Relaxed structures: Pmc21 AlInN2(100) [wurtzite (11-20)] on Fm-3m RbF(100)

1 cell of AlInN2(100) on 2 of RbF(100), with [010] along [001]; the film is strained by +4.1% and −3.0% in the plane and +0.2% along its normal. The learned potential PET-MAD placed the film on the substrate, for up to three pairs of terminations. DFT then relaxed up to 6 Å on each side of the interface, with the rest of the substrate held and the rest of the film rigid, and the same atoms of each slab alone.

The interface (12 Al, 14 F, 12 In, 24 N and 14 Rb atoms), relaxed in r2SCAN+rVV10:
76
Lattice="3.9514 3.9514 0 -3.9514 3.9514 0 0 0 50.4" pbc="T T F"
Rb 0 0.001 6.55
F 1.975 1.975 6.603
Rb 0 3.952 6.55
F 1.975 5.926 6.603
F 0.001 0.005 9.325
F 0.001 3.956 9.325
Rb -1.966 1.984 9.355
Rb -1.966 5.936 9.355
Rb 0 0 12.15
F -1.976 1.976 12.15
F 1.976 1.976 12.15
Rb 0 3.951 12.15
F 0 0 14.944
Rb -1.976 1.976 14.944
Rb 1.976 1.976 14.944
F 0 3.951 14.944
Rb 0 0 17.738
F -1.976 1.976 17.738
F 1.976 1.976 17.738
Rb 0 3.951 17.738
F -0.025 0.048 20.508
F -0.047 3.978 20.509
Rb 1.953 2.01 20.577
Rb 1.944 5.952 20.578
Rb 0.138 3.97 23.491
Rb 0.024 7.806 23.49
F 2.026 2.193 24.198
F 1.801 5.919 24.199
N -0.039 1.054 25.796
N -1.011 4.033 25.796
Al -1.411 2.255 25.928
Al -2.212 5.405 25.928
N 1.955 2.55 27.442
In 0.408 4.125 27.378
N 1.442 5.991 27.441
In -0.132 7.538 27.378
N -0.046 0.984 29.061
Al -1.503 2.239 29.078
N -0.935 4.038 29.062
Al -2.193 5.491 29.076
N 1.945 2.509 30.711
In 0.431 4.131 30.71
N 1.468 6.016 30.71
In -0.147 7.529 30.711
N -0.055 0.99 32.358
Al -1.507 2.244 32.357
N -0.937 4.033 32.357
Al -2.195 5.486 32.358
N 1.945 2.509 34.004
In 0.431 4.131 34.004
N 1.468 6.016 34.004
In -0.147 7.529 34.005
N -0.055 0.99 35.651
Al -1.507 2.244 35.651
N -0.937 4.033 35.651
Al -2.195 5.486 35.651
N 1.945 2.509 37.298
In 0.431 4.131 37.297
N 1.468 6.016 37.297
In -0.147 7.529 37.298
N -0.055 0.99 38.945
Al -1.507 2.244 38.944
N -0.937 4.033 38.944
Al -2.195 5.486 38.944
N 1.928 2.516 40.578
In 0.421 4.143 40.581
N 1.47 6.017 40.58
In -0.156 7.526 40.58
Al -1.517 2.257 42.246
Al -2.215 5.508 42.248
N -0.064 0.994 42.266
N -0.953 4.054 42.266
N 1.901 2.578 43.805
In 0.567 4.147 43.76
N 1.413 6.042 43.805
In -0.156 7.375 43.761

The strained slab of Pmc21 AlInN2(100) [wurtzite (11-20)] alone (12 Al, 12 In and 24 N atoms), relaxed in r2SCAN+rVV10:
48
Lattice="3.9514 3.9514 0 -3.9514 3.9514 0 0 0 32" pbc="T T F"
N -0.091 1.047 6.967
N -1.006 4.083 6.967
Al -1.304 2.335 7.257
Al -2.294 5.296 7.256
In 0.424 4.177 8.554
In -0.186 7.52 8.554
N 1.914 2.544 8.671
N 1.447 6.03 8.671
N -0.06 0.969 10.265
Al -1.496 2.251 10.307
N -0.923 4.05 10.267
Al -2.207 5.483 10.305
N 1.941 2.509 11.927
In 0.427 4.132 11.927
N 1.464 6.016 11.927
In -0.151 7.53 11.928
N -0.058 0.991 13.575
Al -1.511 2.245 13.574
N -0.941 4.034 13.574
Al -2.199 5.487 13.574
N 1.941 2.509 15.221
In 0.427 4.132 15.22
N 1.464 6.016 15.22
In -0.151 7.53 15.221
N -0.058 0.991 16.868
Al -1.511 2.245 16.867
N -0.941 4.034 16.867
Al -2.199 5.487 16.867
N 1.941 2.509 18.514
In 0.427 4.132 18.514
N 1.464 6.016 18.513
In -0.151 7.53 18.515
N -0.058 0.991 20.161
Al -1.511 2.245 20.16
N -0.941 4.034 20.16
Al -2.199 5.487 20.161
N 1.924 2.517 21.794
In 0.417 4.144 21.797
N 1.466 6.018 21.796
In -0.16 7.527 21.797
N -0.068 0.995 23.482
Al -1.521 2.257 23.463
N -0.957 4.055 23.483
Al -2.219 5.509 23.464
N 1.897 2.579 25.022
In 0.563 4.148 24.977
N 1.409 6.043 25.021
In -0.16 7.376 24.977

The interface (12 Al, 14 F, 12 In, 24 N and 14 Rb atoms), relaxed in r2SCAN+rVV10:
76
Lattice="3.9514 3.9514 0 -3.9514 3.9514 0 0 0 51.2" pbc="T T F"
Rb 0 0.001 6.879
F 1.975 1.975 6.933
Rb 0 3.952 6.879
F 1.975 5.926 6.933
F 0.001 0.005 9.654
Rb -1.966 1.984 9.684
F 0.001 3.956 9.654
Rb -1.966 5.936 9.684
Rb 0 0 12.479
F -1.976 1.976 12.479
F 1.976 1.976 12.479
Rb 0 3.951 12.479
F 0 0 15.273
Rb -1.976 1.976 15.273
Rb 1.976 1.976 15.273
F 0 3.951 15.273
Rb 0 0 18.067
F -1.976 1.976 18.067
F 1.976 1.976 18.067
Rb 0 3.951 18.067
F -0.012 3.928 20.827
F -3.94 3.952 20.827
Rb -1.956 5.926 20.893
Rb 1.965 5.896 20.892
Rb -0.031 3.786 23.635
Rb -3.815 3.953 23.635
F 1.937 5.831 23.896
F -1.909 5.936 23.895
In 1.824 5.41 26.213
In -1.491 6.047 26.212
N 3.355 3.989 26.262
N -0.07 4.515 26.263
N 0.993 2.019 27.763
N -2.053 2.927 27.763
Al -0.249 3.492 27.805
Al -3.526 4.169 27.805
In 1.811 5.499 29.441
In -1.576 6.055 29.438
N 3.425 3.982 29.474
N -0.061 4.44 29.475
N 1.023 2.001 31.096
N -2.045 2.909 31.097
Al -0.234 3.454 31.097
Al -3.498 4.164 31.096
N 3.428 3.983 32.742
N -0.046 4.428 32.743
In 1.813 5.497 32.744
In -1.56 6.051 32.743
N 1.023 2.001 34.389
N -2.045 2.909 34.39
Al -0.234 3.454 34.39
Al -3.498 4.164 34.389
N 3.428 3.983 36.036
N -0.046 4.428 36.037
In 1.813 5.497 36.037
In -1.56 6.051 36.036
N 1.023 2.001 37.683
N -2.045 2.909 37.684
Al -0.234 3.454 37.683
Al -3.498 4.164 37.683
N 3.428 3.983 39.329
N -0.046 4.428 39.33
In 1.813 5.497 39.331
In -1.56 6.051 39.329
Al -0.24 3.451 40.948
Al -3.482 4.169 40.945
N 1.044 2.016 40.989
N -2.045 2.884 40.99
N 3.404 3.998 42.582
N -0.072 4.469 42.583
In 1.772 5.491 42.703
In -1.566 6.103 42.701
Al -0.333 3.27 43.988
Al -3.295 4.261 43.986
N 0.953 2.056 44.279
N -2.08 2.976 44.279

The strained slab of Pmc21 AlInN2(100) [wurtzite (11-20)] alone (12 Al, 12 In and 24 N atoms), relaxed in r2SCAN+rVV10:
48
Lattice="3.9514 3.9514 0 -3.9514 3.9514 0 0 0 32" pbc="T T F"
N 3.384 3.977 6.978
N -0.064 4.48 6.98
In 1.829 5.338 7.003
In -1.426 6.035 7.001
N 1.015 2 8.512
N -2.04 2.899 8.513
Al -0.238 3.459 8.536
Al -3.5 4.152 8.535
N 3.444 3.961 10.211
N -0.045 4.414 10.213
In 1.827 5.474 10.193
In -1.556 6.033 10.189
N 1.039 1.979 11.839
N -2.03 2.887 11.84
Al -0.219 3.432 11.84
Al -3.483 4.142 11.839
N 3.444 3.962 13.486
N -0.031 4.406 13.487
In 1.829 5.475 13.487
In -1.545 6.029 13.486
N 1.039 1.979 15.133
N -2.03 2.887 15.134
Al -0.219 3.432 15.133
Al -3.483 4.142 15.133
N 3.444 3.962 16.779
N -0.031 4.406 16.78
In 1.829 5.475 16.78
In -1.545 6.029 16.779
N 1.039 1.979 18.426
N -2.03 2.887 18.427
Al -0.219 3.432 18.427
Al -3.483 4.142 18.426
N 3.444 3.962 20.073
N -0.031 4.406 20.073
In 1.829 5.475 20.074
In -1.545 6.029 20.073
N 1.059 1.994 21.732
N -2.03 2.862 21.733
Al -0.225 3.43 21.691
Al -3.466 4.147 21.688
N 3.419 3.976 23.326
N -0.057 4.447 23.326
In 1.787 5.47 23.447
In -1.55 6.081 23.444
Al -0.317 3.248 24.731
Al -3.279 4.239 24.729
N 0.968 2.034 25.023
N -2.064 2.954 25.023
